Relaxed structures from a DFT study of OH adsorbed on bare wurtzite ZnO(10-10)

They can include metastable forms and reference structures, such as a clean host or a free molecule. Learned potentials proposed many of the starting structures, and made any amorphous part.

A slab (HO65Zn64, net moment 1 μB), relaxed in r2SCAN+rVV10 with the first 64 atoms held:
130
Lattice="12.9027 0 0 0 10.3924 0 0 0 26" pbc="T T F"
O 1.611 1.972 5
O 4.837 1.972 5
O 8.062 1.972 5
O 11.288 1.972 5
O 1.611 7.168 5
O 4.837 7.168 5
O 8.062 7.168 5
O 11.288 7.168 5
Zn 1.607 0.163 5.344
Zn 4.833 0.163 5.344
Zn 8.059 0.163 5.344
Zn 11.284 0.163 5.344
Zn 1.607 5.359 5.344
Zn 4.833 5.359 5.344
Zn 8.059 5.359 5.344
Zn 11.284 5.359 5.344
Zn 3.224 2.578 5.815
Zn 6.45 2.578 5.815
Zn 9.675 2.578 5.815
Zn 12.901 2.578 5.815
Zn 3.224 7.774 5.815
Zn 6.45 7.774 5.815
Zn 9.675 7.774 5.815
Zn 12.901 7.774 5.815
O 3.22 4.541 5.964
O 6.446 4.541 5.964
O 9.671 4.541 5.964
O 12.897 4.541 5.964
O 3.22 9.737 5.964
O 6.446 9.737 5.964
O 9.671 9.737 5.964
O 12.897 9.737 5.964
O 0.003 1.941 7.765
O 3.228 1.941 7.765
O 6.454 1.941 7.765
O 9.68 1.941 7.765
O 0.003 7.137 7.765
O 3.228 7.137 7.765
O 6.454 7.137 7.765
O 9.68 7.137 7.765
Zn -0.001 5.179 7.878
Zn 3.225 5.179 7.878
Zn 6.45 5.179 7.878
Zn 9.676 5.179 7.878
Zn -0.001 10.376 7.878
Zn 3.225 10.376 7.878
Zn 6.45 10.376 7.878
Zn 9.676 10.376 7.878
Zn 1.616 2.556 8.675
Zn 4.841 2.556 8.675
Zn 8.067 2.556 8.675
Zn 11.293 2.556 8.675
Zn 1.616 7.752 8.675
Zn 4.841 7.752 8.675
Zn 8.067 7.752 8.675
Zn 11.293 7.752 8.675
O 1.612 4.53 8.758
O 4.838 4.53 8.758
O 8.064 4.53 8.758
O 11.289 4.53 8.758
O 1.612 9.726 8.758
O 4.838 9.726 8.758
O 8.064 9.726 8.758
O 11.289 9.726 8.758
O 1.635 7.118 10.531
O 11.271 7.118 10.531
O 1.633 1.925 10.551
O 4.841 1.93 10.559
O 8.064 1.93 10.559
O 11.272 1.925 10.551
Zn 1.601 5.155 10.647
Zn 4.829 5.176 10.64
Zn 8.075 5.176 10.64
Zn 11.303 5.155 10.647
O 4.813 7.15 10.594
O 8.093 7.15 10.594
Zn 1.634 10.344 10.634
Zn 4.835 10.342 10.641
Zn 8.069 10.342 10.641
Zn 11.27 10.344 10.634
Zn 0.001 2.542 11.417
Zn 3.231 2.59 11.44
Zn 6.453 2.587 11.431
Zn 9.675 2.59 11.439
Zn 0.001 7.786 11.394
Zn 6.453 7.778 11.445
O 0.001 4.487 11.53
O 6.452 4.548 11.54
Zn 3.17 7.752 11.54
Zn 9.736 7.752 11.54
O 0.001 9.747 11.491
O 3.234 9.718 11.546
O 9.67 9.718 11.546
O 3.226 4.548 11.563
O 9.678 4.548 11.563
O 6.452 9.74 11.551
O 0.001 7.08 13.159
O 0.001 1.862 13.316
O 3.237 1.901 13.342
O 9.668 1.901 13.342
O 6.453 1.942 13.354
O 6.453 7.153 13.379
Zn 0.001 10.273 13.437
Zn 0.001 5.191 13.477
Zn 3.189 5.201 13.512
Zn 6.452 5.186 13.478
Zn 9.716 5.201 13.512
O 3.123 7.161 13.474
O 9.782 7.161 13.474
Zn 3.201 10.315 13.485
Zn 9.704 10.315 13.485
Zn 6.452 10.365 13.484
Zn 1.598 2.69 13.937
Zn 11.307 2.69 13.937
Zn 4.826 2.76 13.946
Zn 8.08 2.76 13.946
Zn 4.794 7.92 13.982
Zn 8.111 7.92 13.982
O 1.595 4.494 14.28
O 11.309 4.494 14.28
O 4.83 4.572 14.28
O 8.074 4.572 14.28
O 1.607 9.711 14.266
O 4.841 9.744 14.29
O 8.063 9.744 14.29
O 11.298 9.711 14.266
Zn 1.423 7.81 14.365
Zn 11.482 7.81 14.365
O 0.001 7.44 15.71
H 0.001 8.029 16.47

A slab (HO65Zn64, net moment 1 μB), relaxed in r2SCAN+rVV10 with the first 64 atoms held:
130
Lattice="12.9027 0 0 0 10.3924 0 0 0 26" pbc="T T F"
O 1.611 1.972 5
O 4.837 1.972 5
O 8.062 1.972 5
O 11.288 1.972 5
O 1.611 7.168 5
O 4.837 7.168 5
O 8.062 7.168 5
O 11.288 7.168 5
Zn 1.607 0.163 5.344
Zn 4.833 0.163 5.344
Zn 8.059 0.163 5.344
Zn 11.284 0.163 5.344
Zn 1.607 5.359 5.344
Zn 4.833 5.359 5.344
Zn 8.059 5.359 5.344
Zn 11.284 5.359 5.344
Zn 3.224 2.578 5.815
Zn 6.45 2.578 5.815
Zn 9.675 2.578 5.815
Zn 12.901 2.578 5.815
Zn 3.224 7.774 5.815
Zn 6.45 7.774 5.815
Zn 9.675 7.774 5.815
Zn 12.901 7.774 5.815
O 3.22 4.541 5.964
O 6.446 4.541 5.964
O 9.671 4.541 5.964
O 12.897 4.541 5.964
O 3.22 9.737 5.964
O 6.446 9.737 5.964
O 9.671 9.737 5.964
O 12.897 9.737 5.964
O 0.003 1.941 7.765
O 3.228 1.941 7.765
O 6.454 1.941 7.765
O 9.68 1.941 7.765
O 0.003 7.137 7.765
O 3.228 7.137 7.765
O 6.454 7.137 7.765
O 9.68 7.137 7.765
Zn -0.001 5.179 7.878
Zn 3.225 5.179 7.878
Zn 6.45 5.179 7.878
Zn 9.676 5.179 7.878
Zn -0.001 10.376 7.878
Zn 3.225 10.376 7.878
Zn 6.45 10.376 7.878
Zn 9.676 10.376 7.878
Zn 1.616 2.556 8.675
Zn 4.841 2.556 8.675
Zn 8.067 2.556 8.675
Zn 11.293 2.556 8.675
Zn 1.616 7.752 8.675
Zn 4.841 7.752 8.675
Zn 8.067 7.752 8.675
Zn 11.293 7.752 8.675
O 1.612 4.53 8.758
O 4.838 4.53 8.758
O 8.064 4.53 8.758
O 11.289 4.53 8.758
O 1.612 9.726 8.758
O 4.838 9.726 8.758
O 8.064 9.726 8.758
O 11.289 9.726 8.758
O 1.638 1.923 10.529
O 11.269 1.923 10.529
O 4.811 1.953 10.595
O 8.095 1.953 10.595
Zn 4.836 5.144 10.642
Zn 8.069 5.144 10.642
Zn 1.64 5.151 10.632
Zn 11.264 5.151 10.632
O 1.636 7.123 10.551
O 4.841 7.125 10.561
O 8.065 7.125 10.561
O 11.27 7.123 10.551
Zn 1.605 10.354 10.643
Zn 4.827 10.371 10.643
Zn 8.078 10.371 10.642
Zn 11.299 10.354 10.643
Zn 0.002 2.61 11.376
Zn 6.453 2.575 11.448
Zn 0.002 7.726 11.419
Zn 3.231 7.784 11.445
Zn 6.453 7.785 11.431
Zn 9.675 7.783 11.445
Zn 3.168 2.555 11.548
Zn 9.738 2.555 11.548
O 3.235 4.521 11.549
O 6.452 4.538 11.549
O 9.67 4.521 11.549
O 0.001 4.568 11.483
O 0.001 9.674 11.516
O 6.452 9.745 11.541
O 3.223 9.742 11.568
O 9.681 9.742 11.569
O 0.002 1.899 13.131
O 0.001 7.062 13.325
Zn 0.001 0.007 13.427
O 6.453 1.952 13.384
Zn 0.001 5.076 13.437
O 3.223 7.095 13.351
O 6.453 7.133 13.352
O 9.684 7.095 13.351
Zn 3.189 0 13.518
Zn 9.715 0 13.518
O 3.126 1.959 13.479
O 9.78 1.959 13.479
Zn 3.189 5.113 13.49
Zn 9.717 5.112 13.49
Zn 6.453 5.163 13.481
Zn 6.453 10.376 13.485
Zn 1.593 7.907 13.945
Zn 4.824 7.942 13.948
Zn 8.083 7.942 13.948
Zn 11.312 7.908 13.945
Zn 4.794 2.722 13.986
Zn 8.112 2.723 13.986
O 1.597 4.48 14.253
O 4.838 4.549 14.285
O 8.067 4.549 14.285
O 11.308 4.479 14.253
O 1.579 9.713 14.294
O 11.326 9.713 14.294
O 4.829 9.756 14.28
O 8.076 9.755 14.28
Zn 1.415 2.585 14.383
Zn 11.491 2.585 14.383
O 0.002 2.208 15.744
H 0.002 1.312 16.096
